Relaxed structures from a DFT study of these cases:
- bis(tert-butylimido)bis(dimethylamido)molybdenum adsorbed on a full inhibitor layer of pyridine (bound by pyridine → C5H4N* + ½ H2; 4.6 per nm²) on bare Mo(110)
- the reaction Mo(NtBu)2(NMe2)2 → Mo(NtBu)2(NMe2)* + NMe2* (Mo(NtBu)2(NMe2)2 = bis(tert-butylimido)bis(dimethylamido)molybdenum) at a full inhibitor layer of pyridine (bound by pyridine → C5H4N* + ½ H2; 4.6 per nm²) on bare Mo(110)
- the reaction [C5H4N]* + Mo(NtBu)2(NMe2)2 → NMe2* + [C5H4N]Mo(NtBu)2(NMe2)* (Mo(NtBu)2(NMe2)2 = bis(tert-butylimido)bis(dimethylamido)molybdenum) at a full inhibitor layer of pyridine (bound by pyridine → C5H4N* + ½ H2; 4.6 per nm²) on bare Mo(110)
- the reaction Mo(NtBu)2(NMe2)2 → Mo(NtBu)(NMe2)2* + NtBu* (Mo(NtBu)2(NMe2)2 = bis(tert-butylimido)bis(dimethylamido)molybdenum) at a full inhibitor layer of pyridine (bound by pyridine → C5H4N* + ½ H2; 4.6 per nm²) on bare Mo(110)
- bis(tert-butylimido)bis(dimethylamido)molybdenum adsorbed on a full inhibitor layer of pyridine (bound by pyridine → C5H4N* + ½ H2; 4.6 per nm²), less one molecule per cell, on bare Mo(110)
- the reaction [C5H4N]* + Mo(NtBu)2(NMe2)2 → NMe2* + [C5H4N]Mo(NtBu)2(NMe2)* (Mo(NtBu)2(NMe2)2 = bis(tert-butylimido)bis(dimethylamido)molybdenum) at a full inhibitor layer of pyridine (bound by pyridine → C5H4N* + ½ H2; 4.6 per nm²), less one molecule per cell, on bare Mo(110)
- the reaction Mo(NtBu)2(NMe2)2 → Mo(NtBu)2(NMe2)* + NMe2* (Mo(NtBu)2(NMe2)2 = bis(tert-butylimido)bis(dimethylamido)molybdenum) at a full inhibitor layer of pyridine (bound by pyridine → C5H4N* + ½ H2; 4.6 per nm²), less one molecule per cell, on bare Mo(110)
- the reaction Mo(NtBu)2(NMe2)2 → Mo(NtBu)(NMe2)2* + NtBu* (Mo(NtBu)2(NMe2)2 = bis(tert-butylimido)bis(dimethylamido)molybdenum) at a full inhibitor layer of pyridine (bound by pyridine → C5H4N* + ½ H2; 4.6 per nm²), less one molecule per cell, on bare Mo(110)

They can include metastable forms and reference structures, such as a clean host or a free molecule. Learned potentials proposed many of the starting structures, and made any amorphous part.

A slab (C47H58Mo89N11), relaxed in r2SCAN+rVV10 with the first 44 atoms held:
205
Lattice="12.9631 0 0 -6.1003 11.8623 0 0 0 32.5" pbc="T T F"
Mo 6.482 0 6
Mo 9.15 0.539 6
Mo 11.819 1.078 6
Mo 1.525 1.618 6
Mo 4.194 2.157 6
Mo 6.863 2.696 6
Mo 9.532 3.235 6
Mo -0.762 3.774 6
Mo 1.906 4.314 6
Mo 4.575 4.853 6
Mo 7.244 5.392 6
Mo -3.05 5.931 6
Mo -0.381 6.47 6
Mo 2.288 7.01 6
Mo 4.957 7.549 6
Mo 7.625 8.088 6
Mo -2.669 8.627 6
Mo 0 9.166 6
Mo 2.669 9.706 6
Mo 5.338 10.245 6
Mo -4.957 10.784 6
Mo -2.288 11.323 6
Mo 0 0 8.223
Mo 2.669 0.539 8.223
Mo 5.338 1.078 8.223
Mo 8.007 1.618 8.223
Mo 10.676 2.157 8.223
Mo 0.381 2.696 8.223
Mo 3.05 3.235 8.223
Mo 5.719 3.774 8.223
Mo 8.388 4.314 8.223
Mo -1.906 4.853 8.223
Mo 0.763 5.392 8.223
Mo 3.431 5.931 8.223
Mo 6.1 6.47 8.223
Mo 8.769 7.01 8.223
Mo -1.525 7.549 8.223
Mo 1.144 8.088 8.223
Mo 3.813 8.627 8.223
Mo 6.482 9.166 8.223
Mo -3.813 9.706 8.223
Mo -1.144 10.245 8.223
Mo 1.525 10.784 8.223
Mo 4.194 11.323 8.223
Mo 6.451 0.01 10.415
Mo 6.876 2.697 10.449
Mo -0.775 3.784 10.406
Mo 4.968 7.534 10.437
Mo 7.623 8.111 10.447
Mo 2.675 9.686 10.45
Mo 5.308 10.259 10.439
Mo -2.284 11.289 10.434
Mo 9.139 0.537 10.479
Mo 11.83 1.083 10.489
Mo 1.55 1.612 10.455
Mo 4.17 2.165 10.465
Mo 9.543 3.249 10.47
Mo 1.879 4.299 10.495
Mo 4.562 4.839 10.465
Mo 7.242 5.389 10.468
Mo 9.889 5.959 10.458
Mo -0.383 6.479 10.48
Mo 2.281 7.017 10.453
Mo -2.655 8.631 10.46
Mo 0.018 9.178 10.483
Mo -4.972 10.771 10.473
Mo 5.372 1.079 12.542
Mo 2.627 0.512 12.58
Mo 8.023 1.634 12.627
Mo 10.677 2.14 12.642
Mo 5.74 3.789 12.644
Mo 8.37 4.302 12.636
Mo -1.835 4.83 12.633
Mo 0.786 5.389 12.645
Mo 3.401 5.875 12.611
Mo 6.059 6.485 12.589
Mo 8.771 7.006 12.58
Mo -1.511 7.555 12.625
Mo 3.802 8.678 12.61
Mo 6.452 9.127 12.65
Mo -1.145 10.228 12.642
Mo 4.213 11.327 12.617
Mo 6.857 11.819 12.628
Mo 0.345 2.659 12.701
Mo 1.15 8.011 12.677
Mo -3.738 9.764 12.713
Mo 1.535 10.829 12.658
Mo 3.17 3.203 12.779
C 6.826 0.594 14.228
C -2.637 6.286 14.202
C 2.808 10.072 14.245
C 1.207 1.435 14.257
C -1.306 3.307 14.258
N -0.196 4.217 14.286
N 5.104 5.43 14.264
N 9.135 5.507 14.307
N -0.012 11.231 14.274
N 2.586 1.776 14.36
C 4.056 4.469 14.383
N 2.374 8.716 14.366
C 7.232 9.364 14.634
N -4.374 9.494 14.76
H 6.386 6.8 15.185
H 12.489 0.658 15.385
C 0.595 0.842 15.408
H 4.374 1.576 15.417
C 5.591 6.085 15.379
C -2.082 6.79 15.416
H -1.137 7.326 15.354
H -0.727 9.67 15.443
C 3.303 10.711 15.426
H 3.589 11.756 15.352
C 7.14 1.203 15.484
C 3.313 1.348 15.453
H 7.652 2.161 15.455
H 10.234 2.272 15.502
C 11.099 2.931 15.522
C 0.286 4.635 15.51
H 7.71 4.649 15.549
H 1.133 5.308 15.454
C 8.589 5.285 15.547
C -0.267 10.65 15.503
H 2.205 7.035 15.578
C 2.508 8.076 15.576
C 3.559 4.293 15.718
H 5.401 9.132 15.726
C 6.474 9.232 15.809
H 2.735 3.61 15.859
C -3.78 9.488 15.959
H -2.706 9.622 15.961
C 1.321 0.554 16.534
C 2.72 0.771 16.536
C 5.118 5.871 16.634
C -2.677 6.584 16.631
C 3.358 10.062 16.63
C 6.814 0.629 16.681
C -1.363 3.372 16.71
C -0.251 4.25 16.694
C 9.112 5.801 16.696
C 2.955 8.704 16.701
C 0.054 11.236 16.685
C 4.061 4.95 16.807
C 7.085 9.195 17.051
C -4.494 9.326 17.133
H 0.832 0.133 17.403
H 3.332 0.477 17.38
H 5.55 6.414 17.467
H -2.235 6.989 17.534
H 3.714 10.576 17.516
H 7.067 1.118 17.613
H 11.15 3.072 17.649
H 0.174 4.635 17.61
H 8.627 5.588 17.64
H 3.001 8.15 17.629
H -0.175 10.722 17.611
H 3.663 4.762 17.798
H 4.752 2.474 17.944
H 6.771 3.736 17.923
H 6.484 9.09 17.948
H -3.971 9.314 18.082
H 1.882 5.918 18.501
C 4.769 2.427 19.041
C 6.826 3.676 19.021
H 4.83 7.959 19.204
H 5.232 1.47 19.324
H 7.457 2.811 19.275
H 1.208 3.537 19.308
H 0.452 6.583 19.311
H 7.359 7.415 19.33
H 3.739 2.426 19.399
H 7.315 4.573 19.399
C 1.5 6.304 19.448
N 5.502 3.55 19.592
H 2.067 7.201 19.702
H -0.226 4.249 20.077
C 0.83 4.002 20.221
C 4.902 8.347 20.222
H 5.124 9.417 20.176
H 7.618 8.862 20.32
C 7.358 7.801 20.351
C 1.642 5.26 20.56
N 3.018 4.873 20.705
H 3.934 8.212 20.707
H 8.124 7.27 20.92
H 0.907 3.275 21.031
Mo 4.746 4.712 20.984
N 5.703 6.187 21.009
C 5.984 7.598 21.003
H 0.098 6.128 21.819
C 1.154 5.853 21.888
H 1.733 6.743 22.138
C 6.016 8.092 22.455
H 6.239 9.162 22.489
H 3.083 2.923 22.719
H 1.275 5.128 22.695
N 4.935 3.903 22.767
H 5.049 7.918 22.931
H 6.78 7.558 23.022
H 6.802 4.768 23.161
C 3.97 2.992 23.346
H 4.391 1.982 23.456
C 6.104 4.063 23.607
H 6.625 3.105 23.75
H 3.666 3.331 24.347
H 5.82 4.433 24.603

A slab (C47H58Mo89N11), relaxed in r2SCAN+rVV10 with the first 44 atoms held:
205
Lattice="12.9631 0 0 -6.1003 11.8623 0 0 0 32.5" pbc="T T F"
Mo 6.482 0 6
Mo 9.15 0.539 6
Mo 11.819 1.078 6
Mo 1.525 1.618 6
Mo 4.194 2.157 6
Mo 6.863 2.696 6
Mo 9.532 3.235 6
Mo -0.762 3.774 6
Mo 1.906 4.314 6
Mo 4.575 4.853 6
Mo 7.244 5.392 6
Mo -3.05 5.931 6
Mo -0.381 6.47 6
Mo 2.288 7.01 6
Mo 4.957 7.549 6
Mo 7.625 8.088 6
Mo -2.669 8.627 6
Mo 0 9.166 6
Mo 2.669 9.706 6
Mo 5.338 10.245 6
Mo -4.957 10.784 6
Mo -2.288 11.323 6
Mo 0 0 8.223
Mo 2.669 0.539 8.223
Mo 5.338 1.078 8.223
Mo 8.007 1.618 8.223
Mo 10.676 2.157 8.223
Mo 0.381 2.696 8.223
Mo 3.05 3.235 8.223
Mo 5.719 3.774 8.223
Mo 8.388 4.314 8.223
Mo -1.906 4.853 8.223
Mo 0.763 5.392 8.223
Mo 3.431 5.931 8.223
Mo 6.1 6.47 8.223
Mo 8.769 7.01 8.223
Mo -1.525 7.549 8.223
Mo 1.144 8.088 8.223
Mo 3.813 8.627 8.223
Mo 6.482 9.166 8.223
Mo -3.813 9.706 8.223
Mo -1.144 10.245 8.223
Mo 1.525 10.784 8.223
Mo 4.194 11.323 8.223
Mo 6.452 0.009 10.417
Mo 6.876 2.696 10.448
Mo -0.774 3.784 10.407
Mo 4.971 7.535 10.438
Mo 7.623 8.111 10.447
Mo 5.309 10.258 10.438
Mo -2.283 11.289 10.434
Mo 9.139 0.537 10.478
Mo 11.83 1.083 10.491
Mo 1.551 1.613 10.455
Mo 4.172 2.166 10.465
Mo 9.543 3.249 10.471
Mo 1.879 4.3 10.495
Mo 4.562 4.839 10.465
Mo 7.242 5.388 10.469
Mo 9.889 5.959 10.459
Mo -0.383 6.477 10.481
Mo 2.282 7.017 10.453
Mo -2.655 8.631 10.46
Mo 0.017 9.178 10.483
Mo 2.675 9.686 10.45
Mo -4.973 10.771 10.475
Mo 5.371 1.076 12.541
Mo 2.626 0.511 12.582
Mo 8.022 1.634 12.626
Mo 10.677 2.141 12.643
Mo 5.74 3.791 12.644
Mo 8.372 4.302 12.637
Mo -1.833 4.831 12.632
Mo 0.787 5.389 12.646
Mo 3.401 5.875 12.61
Mo 6.06 6.487 12.589
Mo 8.767 7.01 12.582
Mo -1.512 7.553 12.626
Mo 3.804 8.677 12.609
Mo -1.146 10.226 12.643
Mo 4.211 11.325 12.617
Mo 6.857 11.82 12.628
Mo 0.344 2.662 12.7
Mo 1.151 8.011 12.676
Mo 6.453 9.126 12.654
Mo -3.736 9.764 12.711
Mo 1.532 10.83 12.658
Mo 3.169 3.201 12.778
C 6.821 0.6 14.228
C -2.638 6.29 14.203
C 2.814 10.073 14.242
C 1.201 1.428 14.253
C -1.306 3.305 14.26
N -0.201 4.218 14.289
N 5.109 5.42 14.259
N 9.141 5.502 14.308
N -0.009 11.23 14.277
N 2.579 1.775 14.36
C 4.055 4.465 14.38
N 2.384 8.716 14.361
C 7.244 9.36 14.636
N -4.361 9.491 14.759
H 6.402 6.781 15.179
H 12.482 0.642 15.373
C 0.587 0.83 15.4
H 4.363 1.577 15.424
C 5.599 6.074 15.374
C -2.08 6.786 15.419
H -1.14 7.33 15.356
H -0.713 9.666 15.445
C 3.306 10.713 15.425
H 3.587 11.76 15.352
C 7.125 1.214 15.485
C 3.303 1.346 15.455
H 7.633 2.174 15.455
H 10.238 2.261 15.5
C 11.102 2.92 15.522
C 0.282 4.634 15.515
H 7.722 4.632 15.548
H 1.12 5.317 15.461
C 8.599 5.27 15.548
C -0.264 10.651 15.505
H 2.228 7.03 15.568
C 2.523 8.073 15.57
C 3.554 4.296 15.713
H 5.417 9.121 15.733
C 6.49 9.222 15.813
H 2.727 3.618 15.855
C -3.763 9.484 15.956
H -2.69 9.619 15.954
C 1.31 0.541 16.527
C 2.708 0.763 16.535
C 5.119 5.871 16.627
C -2.668 6.566 16.635
C 3.364 10.062 16.626
C 6.798 0.641 16.682
C -1.355 3.351 16.711
C -0.248 4.236 16.699
C 9.125 5.778 16.699
C 2.97 8.701 16.694
C 0.047 11.244 16.687
C 4.055 4.957 16.801
C 7.105 9.186 17.053
C -4.474 9.319 17.131
H 0.82 0.115 17.392
H 3.319 0.468 17.378
H 5.55 6.415 17.459
H -2.224 6.965 17.54
H 3.717 10.576 17.514
H 7.043 1.135 17.614
H 11.162 3.042 17.649
H 0.177 4.617 17.616
H 8.646 5.553 17.644
H 3.024 8.143 17.62
H -0.184 10.732 17.614
H 3.651 4.778 17.791
H 4.704 2.46 17.943
H 6.724 3.716 17.927
H 6.508 9.076 17.952
H -3.949 9.306 18.079
H 1.867 5.903 18.514
C 4.708 2.426 19.04
C 6.769 3.664 19.026
H 4.848 8 19.236
H 5.164 1.47 19.341
H 7.391 2.795 19.291
H 0.52 6.72 19.327
H 7.346 7.326 19.302
H 3.674 2.433 19.387
H 1.044 3.614 19.443
H 7.262 4.561 19.401
C 1.544 6.358 19.452
N 5.439 3.552 19.584
H 2.192 7.212 19.656
H -0.322 4.475 20.183
H 5.243 9.432 20.209
C 0.712 4.151 20.334
C 7.388 7.698 20.327
C 4.963 8.377 20.255
H 7.703 8.745 20.302
C 1.626 5.353 20.606
N 2.972 4.867 20.739
H 3.999 8.292 20.76
H 8.136 7.121 20.874
Mo 4.703 4.699 21
N 5.662 6.171 21.007
C 6.019 7.563 21.008
H 0.738 3.459 21.177
C 1.214 6.037 21.915
H 0.182 6.392 21.856
H 1.868 6.889 22.113
C 6.11 8.044 22.461
H 6.395 9.098 22.498
H 1.297 5.34 22.75
H 2.998 3.012 22.829
N 4.9 3.889 22.783
H 6.853 7.462 23.008
H 5.145 7.924 22.957
H 6.828 4.654 23.086
C 3.888 3.095 23.449
C 6.088 4.042 23.598
H 4.256 2.082 23.663
H 6.542 3.067 23.822
H 3.605 3.55 24.41
H 5.845 4.52 24.559

A slab (C42H54Mo89N10), relaxed in r2SCAN+rVV10 with the first 44 atoms held:
195
Lattice="12.9631 0 0 -6.1003 11.8623 0 0 0 30" pbc="T T F"
Mo 6.482 0 6
Mo 9.15 0.539 6
Mo 11.819 1.078 6
Mo 1.525 1.618 6
Mo 4.194 2.157 6
Mo 6.863 2.696 6
Mo 9.532 3.235 6
Mo -0.762 3.774 6
Mo 1.906 4.314 6
Mo 4.575 4.853 6
Mo 7.244 5.392 6
Mo -3.05 5.931 6
Mo -0.381 6.47 6
Mo 2.288 7.01 6
Mo 4.957 7.549 6
Mo 7.625 8.088 6
Mo -2.669 8.627 6
Mo 0 9.166 6
Mo 2.669 9.706 6
Mo 5.338 10.245 6
Mo -4.957 10.784 6
Mo -2.288 11.323 6
Mo 0 0 8.223
Mo 2.669 0.539 8.223
Mo 5.338 1.078 8.223
Mo 8.007 1.618 8.223
Mo 10.676 2.157 8.223
Mo 0.381 2.696 8.223
Mo 3.05 3.235 8.223
Mo 5.719 3.774 8.223
Mo 8.388 4.314 8.223
Mo -1.906 4.853 8.223
Mo 0.763 5.392 8.223
Mo 3.431 5.931 8.223
Mo 6.1 6.47 8.223
Mo 8.769 7.01 8.223
Mo -1.525 7.549 8.223
Mo 1.144 8.088 8.223
Mo 3.813 8.627 8.223
Mo 6.482 9.166 8.223
Mo -3.813 9.706 8.223
Mo -1.144 10.245 8.223
Mo 1.525 10.784 8.223
Mo 4.194 11.323 8.223
Mo 6.902 2.665 10.414
Mo 9.891 5.965 10.42
Mo 2.265 7.006 10.449
Mo -2.63 8.619 10.426
Mo 2.688 9.673 10.427
Mo 9.155 0.521 10.486
Mo 11.8 1.095 10.45
Mo 1.533 1.602 10.459
Mo 4.181 2.171 10.453
Mo 9.541 3.244 10.479
Mo -0.749 3.776 10.458
Mo 1.905 4.314 10.479
Mo 4.581 4.856 10.45
Mo 7.248 5.377 10.468
Mo -0.384 6.461 10.489
Mo 4.968 7.519 10.46
Mo 7.601 8.11 10.454
Mo 0.018 9.176 10.488
Mo 5.341 10.246 10.467
Mo -4.95 10.799 10.452
Mo -2.286 11.316 10.484
Mo 0.362 11.858 10.453
Mo 5.363 1.063 12.608
Mo 8.009 1.662 12.614
Mo 10.695 2.137 12.629
Mo 0.358 2.768 12.608
Mo 3.085 3.19 12.614
Mo 5.748 3.738 12.605
Mo 8.37 4.297 12.627
Mo 3.428 5.871 12.631
Mo 8.757 7.032 12.586
Mo -1.531 7.542 12.645
Mo 1.148 8.085 12.645
Mo 3.826 8.657 12.574
Mo 6.48 9.156 12.624
Mo -3.796 9.682 12.62
Mo 4.196 11.342 12.647
Mo 6.854 11.836 12.612
Mo 2.617 0.604 12.665
Mo -1.952 4.865 12.65
Mo 0.834 5.428 12.696
Mo 6.07 6.532 12.659
Mo -1.214 10.229 12.678
Mo 1.581 10.796 12.678
C 6.815 0.175 14.234
C -1.143 3.618 14.23
C 3.225 10.136 14.244
C -5.074 10.331 14.248
C 4.629 4.441 14.287
N 9.236 5.524 14.256
C -2.642 6.448 14.252
N 2.183 9.163 14.282
N -4.722 11.716 14.346
N 0.152 4.191 14.371
N 4.823 5.853 14.352
N -0.599 11.5 14.357
H 8.367 1.248 15.295
H 10.233 2.612 15.306
C 7.346 0.88 15.36
C 11.238 3.02 15.39
H 7.812 4.473 15.367
H 7.123 8.648 15.372
C 7.315 9.718 15.409
C 1.141 0.53 15.52
H 1.452 1.57 15.52
H 4.134 2.7 15.472
C 4.225 3.781 15.49
C 8.643 5.169 15.457
C 4.563 6.529 15.523
C -2.245 6.975 15.523
H 4.707 7.605 15.477
H -1.446 7.711 15.529
H 0.962 7.945 15.459
C 1.735 8.705 15.512
C 3.756 10.574 15.498
H 4.571 11.295 15.474
C -1.286 11.652 15.541
C 0.755 4.214 15.604
H 1.712 4.721 15.638
H -2.264 11.182 15.562
C 6.63 1.026 16.52
C 5.342 0.448 16.614
C -1.087 3.033 16.601
C 7.093 10.426 16.564
C -5.519 11.796 16.615
C 0.175 3.666 16.713
C 4.035 4.475 16.659
C 9.063 5.654 16.653
C 4.186 5.887 16.666
C -2.838 6.593 16.692
C 2.231 9.157 16.691
C 3.272 10.121 16.689
H 7.055 1.556 17.365
H 6.695 9.94 17.448
H 0.441 0.511 17.521
H 4.766 0.516 17.526
H 11.4 2.598 17.471
H 3.771 3.948 17.57
H 8.559 5.334 17.555
H 4.011 6.47 17.561
H -2.51 7.009 17.638
H 1.835 8.76 17.618
H -3.177 10.477 17.635
H 3.683 10.485 17.621
H 0.689 3.736 17.664
H 6.997 7.609 18.157
H 2.685 0.945 18.348
H 11.226 0.406 18.529
C -3.118 10.178 18.691
H 4.9 8.874 18.79
H -3.547 9.181 18.784
H 6.332 6.159 18.922
H -2.053 10.132 18.963
C 6.919 7.064 19.1
H 9.752 1.063 19.271
C 10.629 0.432 19.443
C 2.751 0.609 19.394
H 7.925 6.776 19.413
H -0.403 2.421 19.455
N -3.834 11.114 19.533
H 4.211 7.485 19.649
H 3.803 0.687 19.705
C 4.863 8.356 19.75
H 4.191 11.28 19.661
H 2.166 1.292 20.011
H 11.064 3.057 20.168
C 6.267 7.931 20.183
C -1.044 2.398 20.339
N 7.101 9.083 20.391
H 4.43 9.028 20.493
C 11.46 0.96 20.616
N 12.631 0.144 20.782
Mo -5.271 10.686 20.802
H -0.471 2.78 21.185
H 5.576 6.254 21.38
C 6.19 7.15 21.502
H 9.744 1.543 21.811
H 7.188 6.847 21.821
C 10.631 0.912 21.904
H 4.215 11.75 22.109
H 5.753 7.773 22.283
H -3.839 8.661 22.386
N -4.589 10.602 22.646
H 11.222 1.265 22.75
H 0.854 0.633 23.249
C -3.911 9.429 23.155
H -2.893 9.675 23.489
C -4.714 11.636 23.651
H 2.374 0.108 23.999
H -4.448 9.005 24.017
H -5.26 11.264 24.531

A slab (C42H54Mo89N10), relaxed in r2SCAN+rVV10 with the first 44 atoms held:
195
Lattice="12.9631 0 0 -6.1003 11.8623 0 0 0 30" pbc="T T F"
Mo 6.482 0 6
Mo 9.15 0.539 6
Mo 11.819 1.078 6
Mo 1.525 1.618 6
Mo 4.194 2.157 6
Mo 6.863 2.696 6
Mo 9.532 3.235 6
Mo -0.762 3.774 6
Mo 1.906 4.314 6
Mo 4.575 4.853 6
Mo 7.244 5.392 6
Mo -3.05 5.931 6
Mo -0.381 6.47 6
Mo 2.288 7.01 6
Mo 4.957 7.549 6
Mo 7.625 8.088 6
Mo -2.669 8.627 6
Mo 0 9.166 6
Mo 2.669 9.706 6
Mo 5.338 10.245 6
Mo -4.957 10.784 6
Mo -2.288 11.323 6
Mo 0 0 8.223
Mo 2.669 0.539 8.223
Mo 5.338 1.078 8.223
Mo 8.007 1.618 8.223
Mo 10.676 2.157 8.223
Mo 0.381 2.696 8.223
Mo 3.05 3.235 8.223
Mo 5.719 3.774 8.223
Mo 8.388 4.314 8.223
Mo -1.906 4.853 8.223
Mo 0.763 5.392 8.223
Mo 3.431 5.931 8.223
Mo 6.1 6.47 8.223
Mo 8.769 7.01 8.223
Mo -1.525 7.549 8.223
Mo 1.144 8.088 8.223
Mo 3.813 8.627 8.223
Mo 6.482 9.166 8.223
Mo -3.813 9.706 8.223
Mo -1.144 10.245 8.223
Mo 1.525 10.784 8.223
Mo 4.194 11.323 8.223
Mo 6.448 0.011 10.423
Mo 1.54 1.599 10.447
Mo 4.174 2.168 10.442
Mo 6.877 2.686 10.439
Mo -3.069 5.967 10.422
Mo 4.972 7.527 10.446
Mo 9.144 0.53 10.488
Mo 11.806 1.097 10.463
Mo 9.541 3.251 10.476
Mo -0.749 3.769 10.454
Mo 1.9 4.314 10.476
Mo 4.576 4.854 10.45
Mo 7.253 5.396 10.465
Mo -0.391 6.463 10.49
Mo 2.269 7.017 10.463
Mo 7.607 8.115 10.452
Mo -2.654 8.62 10.45
Mo 0.009 9.179 10.488
Mo 2.675 9.684 10.457
Mo 5.334 10.259 10.475
Mo -4.956 10.789 10.456
Mo -2.292 11.311 10.473
Mo 12.932 0 12.631
Mo 2.645 0.566 12.609
Mo 5.324 1.061 12.59
Mo 8.007 1.624 12.623
Mo 10.676 2.113 12.632
Mo 0.368 2.731 12.602
Mo 3.113 3.214 12.623
Mo 5.755 3.774 12.594
Mo 8.389 4.294 12.609
Mo 3.415 5.87 12.627
Mo 6.076 6.492 12.61
Mo 8.768 7.017 12.613
Mo -1.533 7.547 12.65
Mo 3.804 8.669 12.592
Mo 6.499 9.162 12.633
Mo -3.806 9.711 12.635
Mo -1.124 10.222 12.631
Mo 4.221 11.332 12.646
Mo -1.943 4.843 12.655
Mo 0.827 5.424 12.701
Mo 1.144 8.008 12.687
Mo 1.546 10.836 12.675
C 6.859 0.572 14.234
C -1.122 3.589 14.214
C 2.85 10.059 14.242
C 7.489 10.334 14.245
C 4.21 4.27 14.251
N 5.036 5.436 14.266
N 9.287 5.528 14.252
C -2.544 6.402 14.259
N -4.391 11.264 14.265
N -0.112 11.302 14.275
N 0.176 4.157 14.363
N 2.38 8.716 14.359
H 10.306 2.445 15.233
C 11.312 2.856 15.322
H 3.795 11.681 15.327
H 3.038 0.527 15.418
H 7.861 4.488 15.365
H 6.076 6.841 15.407
C 3.475 10.642 15.389
C 7.242 1.141 15.49
H 7.847 2.043 15.461
H 3.405 2.716 15.505
C 4.004 3.62 15.51
C 8.754 5.099 15.455
C 5.497 5.924 15.477
C -1.999 6.735 15.541
C 2.564 8.042 15.544
H 6.139 9.216 15.504
H -1.112 9.901 15.457
C 6.973 9.913 15.513
C -0.46 10.768 15.507
C -3.907 11.71 15.486
C 0.805 4.077 15.58
H 1.744 4.613 15.644
H 2.169 7.032 15.555
H -1.12 7.374 15.553
C -0.959 2.729 16.5
C 0.285 3.389 16.638
C 3.158 8.611 16.633
C 3.632 9.943 16.557
C 6.886 0.587 16.684
C 4.533 4.089 16.68
C 5.291 5.285 16.659
C 9.307 5.405 16.656
C -2.507 6.237 16.705
C 7.462 10.386 16.696
C -4.433 11.32 16.675
C -0.022 11.282 16.684
H 11.587 2.162 17.323
H 4.106 10.408 17.415
H 3.251 8.033 17.542
H 7.204 1.034 17.619
H 0.832 3.371 17.571
H 4.38 3.549 17.608
H 8.857 5.009 17.558
H 5.718 5.701 17.561
H 7.055 10.055 17.644
H -0.308 10.798 17.607
H -4.024 11.707 17.599
H -2.041 6.471 17.655
H -2.544 9.647 17.713
H 5.982 8.087 18.26
H 3.974 0.026 18.714
H -3.251 8.386 18.732
C -2.567 9.232 18.731
H 0.558 1.491 18.892
H -1.555 8.867 18.965
H 5.694 11.529 19.013
H 7.718 6.454 19.066
H 4.705 7.269 19.173
C 5.483 8.034 19.231
H 5.01 8.997 19.428
H -0.54 2.642 19.676
N -2.996 10.225 19.693
C -2.159 11.407 19.703
H 10.652 0.785 19.782
C 0.22 1.878 19.855
H 6.456 5.554 19.933
C 11.454 0.066 19.97
C 7.183 6.367 20.014
H -1.125 11.152 19.977
C 6.481 7.691 20.339
H 3.571 0.272 20.426
H 1.07 2.341 20.361
N 7.485 8.713 20.445
H 4.954 11.105 20.566
C -0.343 0.733 20.704
H 7.901 6.116 20.796
Mo -4.528 10.11 20.918
N -5.389 11.645 20.933
H 4.998 6.794 21.647
C 5.751 7.585 21.683
H 11.359 2.003 21.93
H 5.259 8.53 21.918
C 12.152 1.264 22.064
H -3.161 7.943 22.238
H 6.461 7.36 22.481
H 0.018 1.736 22.593
H 11.77 0.446 22.678
N -3.907 9.834 22.763
C -3.365 8.542 23.127
H -4.538 11.641 23.604
H -2.423 8.656 23.68
H -4.06 7.976 23.766
C -4.122 10.685 23.914
H -3.177 10.869 24.444
H -4.813 10.217 24.631
